Relaxed crystal structures

HfTa2Te6 (C2/m), relaxed in r2SCAN+rVV10:
{"group": "C2/m", "cell": {"a": 15.1, "b": 3.779, "c": 9.521, "beta": 110.59}, "sites": [["Hf", "2a", 0, 0, 0], ["Ta", "4i", 0.3232, 0, 0.6475], ["Te", "4i", 0.031, 0, 0.3145], ["Te", "4i", 0.3131, 0, 0.3535], ["Te", "4i", 0.3533, 0, 0.9644]]}

KTa2Te4 (C2/m), relaxed in r2SCAN+rVV10:
{"group": "C2/m", "cell": {"a": 17.827, "b": 3.62, "c": 6.59, "beta": 103.93}, "sites": [["K", "2a", 0, 0, 0], ["Ta", "4i", 0.254, 0, 0.3195], ["Te", "4i", 0.1291, 0, 0.5049], ["Te", "4i", 0.334, 0, 0.9846]]}

KTa2Te4 (Pmm2), relaxed in r2SCAN+rVV10:
{"group": "Pmm2", "cell": {"a": 3.754, "b": 8.975, "c": 6.409}, "sites": [["Ta", "1a", 0, 0, 0], ["Ta", "1c", 0.5, 0, 0.4604], ["Te", "2g", 0, 0.2078, 0.3154], ["Te", "2h", 0.5, 0.1908, 0.8138], ["K", "1b", 0, 0.5, 0.6897]]}

HfTa2Te6 (C2/m), relaxed in r2SCAN+rVV10:
{"group": "C2/m", "cell": {"a": 19.705, "b": 3.773, "c": 20.322, "beta": 90.82}, "sites": [["Hf", "2a", 0, 0, 0], ["Hf", "4i", 0.3339, 0, 0.0013], ["Te", "4i", 0.8913, 0, 0.0914], ["Te", "4i", 0.2229, 0, 0.0885], ["Te", "4i", 0.5569, 0, 0.0899], ["Ta", "4i", 0.6683, 0, 0.336], ["Ta", "4i", 0.3125, 0, 0.3335], ["Ta", "4i", 0.0231, 0, 0.3393], ["Te", "4i", 0.2194, 0, 0.428], ["Te", "4i", 0.1159, 0, 0.2444], ["Te", "4i", 0.5622, 0, 0.4309], ["Te", "4i", 0.775, 0, 0.2417], ["Te", "4i", 0.8917, 0, 0.4063], ["Te", "4i", 0.4443, 0, 0.2655]]}
